Relaxed structures: P42/mnm SnO2(101) on P63/mmc MoS2(0001)

2 cells of SnO2(101) on 6 of MoS2(0001), with [10-1] along [1-100]; the film is strained by +0.2% and −4.1% in the plane and +1.5% along its normal. The learned potential PET-MAD placed the film on the substrate, for up to three pairs of terminations. DFT then relaxed up to 6 Å on each side of the interface, with the rest of the substrate held and the rest of the film rigid, and the same atoms of each slab alone.

The strained slab of P42/mnm SnO2(101) alone (56 O and 28 Sn atoms), relaxed in r2SCAN+rVV10:
84
Lattice="0 5.4989 0 -9.5243 0 0 0 0 32" pbc="T T F"
O -7.604 1.252 7.104
O -2.842 1.252 7.104
O -6.853 4.003 7.104
O -2.091 4.003 7.104
Sn -6.199 0.131 7.974
Sn -1.437 0.131 7.974
Sn -8.257 2.88 7.974
Sn -3.495 2.88 7.974
O -5.168 1.817 8.674
O -0.406 1.817 8.674
O -9.288 4.566 8.674
O -4.526 4.566 8.674
O -6.903 0.271 9.879
O -2.141 0.271 9.879
O -7.555 3.021 9.879
O -2.793 3.02 9.879
Sn -6.008 1.949 10.611
Sn -1.246 1.949 10.611
Sn -8.449 4.698 10.611
Sn -3.687 4.698 10.611
O -9.284 0.864 11.421
O -4.521 0.864 11.421
O -5.174 3.613 11.421
O -0.412 3.613 11.421
O -6.893 2.025 12.499
O -2.131 2.025 12.499
O -7.566 4.774 12.5
O -2.804 4.774 12.5
Sn -8.419 0.941 13.305
Sn -3.657 0.941 13.305
Sn -6.039 3.69 13.304
Sn -1.277 3.69 13.304
O -9.273 2.606 14.109
O -4.511 2.606 14.109
O -5.186 5.356 14.108
O -0.423 5.356 14.108
O -7.566 0.995 15.196
O -2.804 0.995 15.196
O -6.893 3.744 15.195
O -2.131 3.744 15.195
Sn -8.419 2.66 16.001
Sn -3.657 2.66 16.001
Sn -6.039 5.409 16
Sn -1.277 5.409 16
O -5.186 1.577 16.805
O -0.423 1.577 16.805
O -9.273 4.325 16.805
O -4.511 4.325 16.805
O -7.566 2.714 17.892
O -2.804 2.714 17.892
O -6.893 5.464 17.891
O -2.131 5.464 17.891
Sn -6.039 1.629 18.696
Sn -1.277 1.629 18.696
Sn -8.419 4.379 18.697
Sn -3.657 4.379 18.697
O -9.273 0.546 19.501
O -4.511 0.546 19.501
O -5.186 3.296 19.5
O -0.423 3.296 19.5
O -6.902 1.709 20.578
O -2.14 1.709 20.578
O -7.558 4.458 20.578
O -2.795 4.458 20.578
Sn -8.39 0.621 21.393
Sn -3.628 0.621 21.393
Sn -6.069 3.37 21.392
Sn -1.307 3.37 21.392
O -9.278 2.301 22.118
O -4.516 2.301 22.118
O -5.18 5.051 22.117
O -0.418 5.051 22.117
O -7.554 0.752 23.331
O -2.792 0.752 23.331
O -6.906 3.502 23.329
O -2.144 3.502 23.329
Sn -8.583 2.442 24.031
Sn -3.821 2.442 24.031
Sn -5.875 5.191 24.031
Sn -1.113 5.191 24.031
O -5.236 1.328 24.903
O -0.474 1.328 24.903
O -9.226 4.076 24.905
O -4.464 4.076 24.905
